Relaxed surfaces of La5Ge3Al3O18 (P-1)

Miller indices refer to the conventional cell with roughly a = 9.2 Å, b = 9.2 Å, c = 9.3 Å, alpha = 80.1°, beta = 119.9°, gamma = 80.7°. A slab's termination, or an adsorbate's site, needn't be the most stable one. Unless it was free, the lattice is the bulk crystal's, which may come from another functional.

A (10-1) slab (12 Al, 12 Ge, 20 La and 72 O atoms), relaxed in r2SCAN:
116
Lattice="9.2811 0 0 -3.0899 8.7551 0 0 0 31.6992" pbc="T T F"
O -1.148 8.26 7.802
O 6.401 5.938 8.039
O 3.14 7.526 8.098
O 4.982 3.564 8.197
O -0.094 5.028 8.303
La 7.193 3.802 8.748
Ge -2.329 7.437 8.715
O 5.207 0.984 8.868
La 0.791 7.653 8.859
La 4.171 5.552 9.024
Ge 6.769 0.069 9.235
Al 4.068 2.388 9.235
O 2.54 3.434 9.194
O 5.409 8.04 9.346
Al 1.037 4.301 9.363
O 7.433 1.501 10.165
O 1.61 5.71 10.318
O 3.18 1.006 10.35
O -1.447 7.428 10.398
O 0.019 3.469 10.57
O 6.206 5.283 10.555
O 3.182 7.898 10.741
O 4.653 3.084 10.796
Ge 2.333 0.047 11.647
O 0.741 1.026 11.717
Al 8.483 2.212 11.734
La 2.357 3.246 11.849
O 3.888 5.466 11.752
Al 2.329 6.588 11.808
Ge 5.488 4.299 11.927
La -0.815 5.437 11.862
O 0.753 7.689 11.904
La 5.464 7.654 11.852
La 5.472 1.15 11.971
O 7.029 3.314 12.018
O 7.75 0.901 12.982
O 1.506 5.354 13.016
O 3.042 1.201 13.05
O 6.155 5.645 13.143
O -1.545 7.731 13.121
O 0.162 3.155 13.181
O 4.573 3.407 13.289
O 3.063 7.514 13.298
O -0.743 5.53 14.318
Al 6.932 0.021 14.511
O 5.327 0.987 14.468
La 0.732 1.085 14.454
Ge 0.71 4.356 14.507
La 3.844 5.477 14.505
La 0.742 7.677 14.523
Al 3.924 2.204 14.567
O 2.354 3.333 14.582
Ge 6.97 6.459 14.631
O 5.458 7.675 14.563
O 1.576 5.574 15.638
O 3.014 1.026 15.745
O 6.017 5.479 15.831
O -1.571 7.632 15.832
O 7.723 1.095 15.868
O 0.136 3.247 15.869
O 3.139 7.701 15.954
O 4.576 3.152 16.061
O 0.695 1.051 17.137
Ge 8.464 2.268 17.068
O 3.798 5.394 17.117
Al 2.228 6.522 17.132
La 5.41 1.05 17.177
La 2.308 3.25 17.194
Ge 5.443 4.371 17.192
La 5.42 7.642 17.246
O 0.826 7.739 17.231
Al -0.779 8.705 17.189
O 6.895 3.196 17.381
O 3.089 1.212 18.401
O 1.579 5.319 18.41
O 5.99 5.572 18.518
O 7.698 0.995 18.578
O -0.002 3.082 18.556
O 3.111 7.525 18.649
O 4.647 3.372 18.684
O -1.597 7.825 18.717
O -0.876 5.412 19.681
La 0.68 7.577 19.728
O 5.4 1.037 19.795
La 0.689 1.073 19.847
La 6.968 3.289 19.837
Ge 0.665 4.427 19.772
La 3.796 5.48 19.85
Al 3.823 2.138 19.892
O 2.264 3.26 19.947
Al 6.951 6.514 19.965
O 5.412 7.7 19.983
Ge 3.82 8.679 20.052
O 1.5 5.643 20.903
O 2.97 0.828 20.958
O -0.053 3.443 21.144
O 6.134 5.257 21.129
O 7.6 1.298 21.302
O 2.973 7.72 21.349
O 4.543 3.017 21.381
O -1.28 7.225 21.534
Al 5.116 4.425 22.336
O 0.744 0.686 22.353
O 3.613 5.293 22.506
Al 2.085 6.339 22.464
Ge -0.616 8.657 22.464
La 1.982 3.174 22.676
La 5.362 1.073 22.841
O 0.945 7.742 22.831
Ge 8.482 1.289 22.984
La -1.041 4.924 22.951
O 6.247 3.698 23.396
O 1.171 5.162 23.502
O 3.012 1.2 23.601
O -0.248 2.789 23.661
O 7.3 0.466 23.897

A (1-10) slab (18 Al, 18 Ge, 30 La and 108 O atoms), relaxed in r2SCAN:
174
Lattice="9.2867 0 0 3.0896 13.8307 0 0 0 32.5295" pbc="T T F"
O 3.537 7.692 8.045
La 11.06 8.99 8.733
O 4.359 12.23 8.741
La 3.14 5.546 8.758
O 8.354 0.047 8.995
O 7.821 5.485 9.019
O 7.173 2.977 9.309
O 2.088 3.363 9.392
O 10.434 6.628 9.39
O 5.423 6.441 9.457
O 8.466 9.798 9.491
Al 4.536 8.071 9.584
O 3.868 9.749 9.605
Ge 2.901 12.376 9.645
Al 6.305 4.799 9.663
Ge 7.498 1.314 9.816
O 10.852 11.175 9.856
La 5.887 11.131 10.133
O 4.642 4.086 10.168
La 9.28 4.183 10.239
La 7.853 7.526 10.24
O 6.026 0.767 10.493
O 3.276 7.464 10.702
Ge 3.021 3.294 10.914
O 5.768 8.663 10.862
Ge 9.197 10.521 11.011
O 8.206 12.074 11.038
O 8.574 1.849 11.141
O 10.23 8.707 11.075
Al 1.614 6.872 11.197
Al 4.66 0.022 11.345
O 3.853 1.763 11.33
O 2.437 5.096 11.284
O 3.614 12.134 11.284
O 6.825 4.969 11.388
O 9.263 6.192 11.823
O 6.084 13.126 11.79
La 3.028 9.758 11.994
La 4.726 6.153 12.141
O 7.882 9.684 12.139
La 6.106 2.743 12.177
O 1.592 2.825 12.192
O 5.375 10.735 12.62
O 7.021 7.255 12.734
O 10.137 10.814 12.66
Ge 9.258 2.03 12.838
Al 6.229 8.946 12.761
Ge 4.609 12.557 12.782
O 8.582 3.786 12.898
O 5.211 0.319 13.041
O 4.044 3.836 12.964
Al 7.747 5.546 12.951
O 2.134 7.178 12.994
O 0.849 0.428 13.103
O 4.519 8.323 13.429
La 7.802 11.75 13.62
La 3.088 1.43 13.723
O 7.702 1.473 13.71
La 9.246 8.245 13.7
La 1.571 4.825 13.762
O 6.289 4.773 13.91
O 3.25 11.781 13.865
O 5.631 12.795 14.408
O 3.833 5.874 14.476
O 8.749 5.879 14.479
O 2.313 9.372 14.469
O 6.835 9.47 14.515
Al 10.839 11.153 14.468
Al 6.204 0.653 14.608
Ge 3.118 7.583 14.581
O 0.688 2.43 14.693
O 5.405 2.413 14.655
Ge 4.69 4.242 14.709
O 10.024 12.789 14.659
O 9.223 10.337 15.217
O 3.063 3.394 15.326
La 9.233 0.009 15.43
La 4.656 10.407 15.352
La 7.75 3.485 15.474
O 1.579 7.039 15.492
O 4.698 0.042 15.645
O 3.941 8.183 16.114
O 2.293 1.046 16.243
O 8.556 8.002 16.207
Ge 7.704 9.633 16.155
O 7.087 1.097 16.262
O 10.037 4.457 16.323
Al 9.296 6.23 16.265
O 7.013 11.414 16.286
O 11.506 11.363 16.268
Al 6.198 13.145 16.265
Ge 1.602 2.826 16.375
O 5.364 4.276 16.416
O 4.608 12.417 16.884
O 7.727 5.42 17.037
La 10.842 8.975 17.056
La 9.36 12.45 17.1
La 4.649 2.052 17.178
O 6.242 9.065 17.203
O 9.369 2.122 17.312
Ge 4.615 8.217 17.82
O 8.618 10.029 17.837
Ge 6.188 4.876 17.949
O 3.9 10.046 17.875
Al 3.102 11.807 17.921
O 11.658 13.5 17.871
O 2.47 2.989 18.015
Al 7.753 1.306 18.061
O 6.993 3.087 18.061
O 5.473 6.585 18.054
O 9.843 6.58 18.05
O 6.764 13.495 18.122
O 3.017 7.686 18.62
O 6.056 0.678 18.665
La 9.346 4.214 18.829
La 7.735 7.634 18.767
La 6.217 11.029 18.807
O 10.89 10.986 18.82
La 1.504 0.709 18.91
O 4.787 4.136 19.101
O 8.457 12.031 19.426
O 7.172 5.282 19.536
O 4.095 12.14 19.488
Al 1.558 6.914 19.579
O 5.262 8.623 19.566
O 10.01 8.673 19.631
Ge 9.334 10.429 19.691
Ge 7.787 13.733 19.748
Al 3.076 3.513 19.769
O 2.285 5.204 19.796
O 8.456 1.645 19.87
O 3.93 1.724 19.909
O 7.714 9.634 20.337
O 1.424 2.775 20.391
La 4.579 6.306 20.388
La 3.2 9.716 20.352
La 6.278 2.701 20.535
O 9.33 6.267 20.706
O 6.311 13.164 20.739
O 2.481 7.49 21.142
O 5.691 0.325 21.246
O 6.869 7.363 21.245
O 5.452 10.696 21.199
Al 4.645 12.438 21.185
Al 7.691 5.588 21.333
O 10.019 10.61 21.388
O 1.1 0.385 21.491
Ge 9.395 1.938 21.519
O 8.363 3.752 21.455
Ge 6.285 9.165 21.616
O 3.538 3.796 21.667
O 6.03 4.995 21.828
O 3.28 11.693 22.036
La 1.452 4.933 22.289
La 9.312 8.276 22.291
La 3.419 1.329 22.396
O 4.664 8.374 22.362
O 7.741 1.284 22.673
Ge 11.094 11.145 22.714
Ge 6.405 0.083 22.884
O 5.438 2.71 22.925
Al 4.769 4.389 22.946
Al 3 7.66 22.866
O 0.839 2.661 23.039
O 8.158 5.831 23.139
O 3.882 6.018 23.072
O 7.218 9.096 23.137
O 2.133 9.482 23.221
O 10.772 6.974 23.51
O 10.238 12.412 23.534
O 4.947 0.229 23.789
La 7.532 3.469 23.796
La 6.166 6.914 23.771
O 5.768 4.767 24.485

A (01-1) slab (18 Al, 18 Ge, 30 La and 108 O atoms), relaxed in r2SCAN with the first 70 atoms held:
174
Lattice="9.2938 0 0 -3.1257 13.8437 0 0 0 30.833" pbc="T T F"
O 7.598 6.856 12.081
O 0.005 0.003 12.159
O 0.689 5.776 12.833
La 6.959 9.372 12.831
La -0.867 12.801 12.805
O 3.827 12.809 12.848
La 3.914 2.429 12.946
O 8.514 2.421 12.902
La 5.382 5.858 12.92
O 2.358 9.454 12.917
O 6.168 1.383 13.592
O 1.583 1.442 13.725
O 3.042 4.735 13.685
O 7.762 4.866 13.745
Ge -0.694 6.602 13.706
O 4.743 8.374 13.67
Ge 0.761 9.975 13.697
Al 6.915 3.085 13.751
O -0.212 8.381 13.767
O 1.559 11.743 13.772
O 6.102 11.721 13.76
Al 2.303 13.53 13.761
O 3.792 0.248 14.533
La 8.459 0.378 14.542
O 5.397 3.915 14.485
O -0.81 10.792 14.517
La 0.774 3.843 14.578
O 6.925 7.224 14.594
La 3.836 10.744 14.573
Ge 2.369 1.047 15.407
O 3.046 2.767 15.415
O 7.784 2.774 15.41
Al 3.848 4.501 15.417
O -0.088 6.227 15.423
O 4.651 6.234 15.418
Ge 5.327 7.954 15.426
O 6.228 9.633 15.449
O 1.409 9.75 15.443
Al -2.362 11.422 15.417
O 3.161 13.095 15.39
O -1.657 13.212 15.384
O 0.771 1.777 16.239
O 2.299 5.086 16.349
La 6.923 5.158 16.255
La -0.763 8.623 16.291
O 3.904 8.753 16.3
La 0.735 12.101 16.26
O 5.381 12.053 16.316
O 7.908 0.62 17.066
Ge 8.39 2.4 17.127
O -0.066 4.135 17.088
O 4.654 4.266 17.148
Al 0.781 5.916 17.082
O 6.114 7.56 17.108
Al 2.268 9.315 17.072
O -1.531 11.124 17.073
O 3.012 11.102 17.061
Ge 3.81 12.87 17.136
O 2.953 0.627 17.163
O 1.528 7.618 17.241
La 2.314 3.143 17.913
O -0.817 6.58 17.931
La 3.782 6.572 17.887
O 2.212 13.391 17.916
O 7.008 3.226 18
O 0.743 10.036 17.985
La 5.438 10.044 18.028
La -2.388 13.473 18.002
O -1.602 8.998 18.674
O 0.099 2.145 18.752
O 0.557 2.007 7.695
O 4.625 11.7 7.702
La 0.285 12.294 7.926
O 3.937 8.586 8.007
La -0.744 8.569 8.09
O 1.441 7.333 8.245
O 1.162 10.07 8.291
Al 2.357 8.845 8.631
O -1.444 10.796 8.587
O 3.177 0.614 8.676
O 7.482 0.81 8.657
Ge 8.524 2.381 8.712
O 6.425 7.772 8.66
Ge 4.043 12.948 8.699
O 4.28 4.208 8.793
O 0.271 4.299 8.802
Al 0.76 5.942 9.091
O 2.296 12.866 9.068
La 2.266 2.928 9.191
La 5.353 9.995 9.2
La 4.161 6.435 9.282
O 7.088 3.217 9.419
O -0.718 6.647 9.623
Al 5.404 3.742 10.184
Ge 3.787 0.407 10.332
O 1.971 5.546 10.26
Ge 7.019 7.273 10.346
O 2.926 9.124 10.333
O 0.03 12.315 10.263
O 4.783 1.943 10.432
O -0.09 2.099 10.397
O 6.136 5.615 10.375
O -1.445 9.02 10.42
Al -1.009 10.789 10.407
O 4.511 12.426 10.364
O 5.417 8.108 11.07
La 7.019 1.104 11.22
La -0.85 4.456 11.202
La 2.291 11.39 11.221
O 2.382 1.066 11.264
O -2.406 11.369 11.288
O 3.984 4.373 11.4
O 1.498 3.495 11.93
O 6.318 3.452 11.942
O 3.337 6.861 11.939
O 1.508 13.689 11.899
Al 0.762 1.716 11.998
Ge 2.369 5.21 12.023
Ge 3.739 8.629 11.999
O 4.537 10.365 12.003
O 0.019 10.514 12.032
Al 5.394 12.149 12.006
Ge 3.957 0.372 18.834
Ge 5.327 3.792 18.81
Al 6.934 7.285 18.835
Al -0.823 10.696 18.827
O 4.551 12.331 18.801
O 0.034 12.48 18.83
O 4.359 2.14 18.894
O 1.378 5.549 18.891
O 6.198 5.506 18.903
O 3.062 9.156 18.934
O 3.713 4.628 19.433
O -2.318 11.475 19.545
La -0.747 4.545 19.631
La 0.678 7.898 19.613
O 5.315 7.935 19.569
La 2.279 11.455 19.612
O 2.279 0.893 19.763
O -1.507 6.902 20.437
O 2.913 7.058 20.401
Al 5.58 12.056 20.426
O 6.016 13.825 20.414
Ge 0.677 1.728 20.487
O 1.561 3.386 20.458
Ge 3.909 8.595 20.501
O 0.06 10.419 20.469
O 1.645 13.721 20.5
O 5.726 3.455 20.573
Al 2.293 5.259 20.649
O 4.54 10.53 20.57
O 8.414 2.354 21.21
O 0.608 5.784 21.414
La 3.535 2.566 21.551
La 5.43 6.074 21.642
La -0.782 12.85 21.633
Al 6.936 3.059 21.742
O 2.275 9.979 21.765
O 7.426 4.702 22.031
O 3.416 4.793 22.04
Ge -0.828 6.62 22.121
Ge 0.527 9.897 22.134
Al 5.339 0.156 22.202
O 1.271 1.229 22.173
O 0.214 8.191 22.176
O 4.519 8.387 22.157
O 6.014 12.049 22.246
O 3.408 12.775 22.542
O 6.256 1.668 22.588
La 8.44 0.432 22.743
O 3.76 0.416 22.826
La 4.285 10.551 22.907
O 7.14 6.994 23.138
O -0.055 11.145 23.131

A (111) slab (18 Al, 18 Ge, 30 La and 108 O atoms), relaxed in r2SCAN with the first 70 atoms held:
174
Lattice="11.9727 0 0 -1.1904 11.949 0 0 0 29.3344" pbc="T T F"
O 2.935 4.485 12.311
La 5.299 0.529 12.43
O 7.248 2.564 12.443
La 8.986 4.514 12.418
O 4.819 6.558 12.391
O 6.583 8.5 12.373
La 0.647 8.55 12.438
O 11.294 0.579 12.525
O 1.137 2.592 12.514
O 10.835 6.589 12.452
O 2.519 10.462 12.471
O 8.36 10.436 12.56
Ge 10.227 10.744 12.92
Al 2.995 2.714 12.998
Ge 6.546 6.633 13.075
O 8.413 6.941 13.435
O 4.854 2.836 13.481
O 6.67 4.848 13.47
O 2.281 6.915 13.524
O 5.938 10.788 13.543
La 8.977 0.914 13.577
O 10.715 2.864 13.552
La 0.692 4.899 13.565
La 4.153 8.827 13.557
O 10.19 8.877 13.622
O -0.019 10.819 13.604
O 3.056 0.943 13.684
Al 1.802 11.058 14.087
Ge 6.568 3.136 14.169
Ge 10.156 7.015 14.181
O 6.549 1.243 14.643
O 10.257 5.219 14.617
La 0.622 1.254 14.678
O 8.359 3.137 14.729
O 2.38 3.236 14.729
O 6.04 7.429 14.66
O 1.775 9.231 14.703
O 9.627 11.229 14.686
O -0.028 7.241 14.777
La 7.814 9.22 14.758
O 3.596 11.197 14.793
Al 10.134 3.456 15.3
Al 1.847 7.4 15.266
Al 5.395 11.402 15.283
La 4.167 1.636 15.807
O 0.037 3.615 15.788
O 9.602 7.62 15.837
O 3.623 7.719 15.837
O 7.195 11.607 15.773
O 10.206 1.625 15.863
O 5.942 3.427 15.905
O 1.724 5.637 15.949
La -0.614 9.602 15.888
O 5.432 9.613 15.923
O 1.164 11.576 15.879
Ge 1.825 3.841 16.385
Ge 5.413 7.72 16.396
Al 8.989 11.747 16.479
O 1.792 1.979 16.944
O 8.926 9.913 16.882
O 0.028 0.037 16.961
O 6.043 0.068 17.023
La 7.828 2.029 17.009
O 9.7 3.941 17.041
La 11.289 5.957 17.001
O 1.266 7.992 17.014
La 3.004 9.942 16.989
O 3.568 3.915 17.131
O 5.312 6.007 17.095
O 7.128 8.02 17.084
O 11.614 1.905 7.638
O 6.839 10.084 7.649
O 0.313 8.871 7.923
O 5.028 0.942 7.962
O 8.697 4.898 7.956
La 10.175 6.855 8.038
La 6.601 3.055 8.06
O 2.443 5.092 8.109
O 4.187 7.067 8.085
La 1.926 10.961 8.082
Ge 4.155 5.342 8.529
Al 7.936 9.225 8.631
Ge 0.643 1.073 8.749
O 2.404 1.431 8.687
O -0.46 11.282 8.714
O 6.015 5.276 8.81
O 9.692 9.226 8.77
O 8.17 1.613 8.874
O 4.337 3.419 8.901
O -0.281 5.389 8.918
O 7.823 7.434 8.903
O 3.478 9.582 8.941
La 5.604 11.402 8.942
La 10.174 3.271 8.955
La 1.881 7.395 8.965
Ge 4.194 1.588 9.526
Al 7.794 5.596 9.495
Ge -0.578 9.561 9.469
La 1.86 3.858 10.103
O -0.65 7.749 10.108
La 5.348 7.789 10.057
O 0.12 1.972 10.183
O 7.72 3.828 10.186
O 1.164 9.709 10.192
O 7.247 9.708 10.211
O 2.977 11.801 10.164
O 5.95 1.862 10.261
O 3.776 5.714 10.282
O 9.505 5.873 10.295
Al 7.819 1.977 10.709
Al 11.374 5.945 10.697
Al 2.962 9.994 10.739
O 3.562 2.283 11.15
O 1.23 6.141 11.132
O 9.616 2.274 11.229
O 7.075 6.19 11.229
O 3.041 8.126 11.223
O 4.857 10.124 11.174
O 7.728 0.189 11.325
O 11.388 4.172 11.323
La 8.997 8.139 11.318
O 10.693 9.96 11.267
La 5.374 4.154 11.376
Ge 6.62 10.347 11.841
Ge 11.404 2.305 11.872
Al 3.02 6.3 11.941
Ge 5.455 4.206 17.488
Ge 1.772 0.087 17.62
Al 9.022 8.147 17.573
O 3.571 0.429 18.031
La 11.23 2.401 18.005
O 10.857 8.255 18.002
O 0.666 10.274 18.024
O 9.535 0.384 18.07
O 5.383 2.373 18.097
O 1.112 4.16 18.103
O 7.18 4.262 18.131
La 2.958 6.431 18.128
O 4.771 8.324 18.064
La 6.604 10.345 18.115
O 9.123 6.372 18.301
Ge 5.43 0.485 18.917
Al 9.027 4.54 18.891
Ge 0.625 8.569 18.877
O 0.599 6.597 19.145
O 4.859 4.687 19.243
La 6.706 6.644 19.211
O 2.469 8.647 19.209
O 4.274 10.621 19.185
O 7.213 0.823 19.297
La 3.149 2.645 19.337
O 8.99 2.644 19.271
O 8.37 8.682 19.27
O 1.21 0.851 19.35
O 10.892 4.616 19.47
Al 9.016 0.82 19.717
Al 0.689 4.886 19.71
Al 4.245 8.806 19.754
O 4.762 1.343 20.342
O 2.408 4.98 20.282
O 8.08 5.128 20.373
O 4.292 7.058 20.35
O -0.161 8.821 20.431
O 6.029 8.962 20.361
La 6.547 3.256 20.536
La 10.177 7.368 20.453
O 7.684 11.136 20.476
O 10.607 1.204 20.662
Ge 0.281 1.471 20.688
Al 4.057 5.385 20.795
Ge 7.693 9.44 20.812
O 0.967 3.009 20.903
O 5.01 4.345 21.757
O 8.619 8.533 21.905
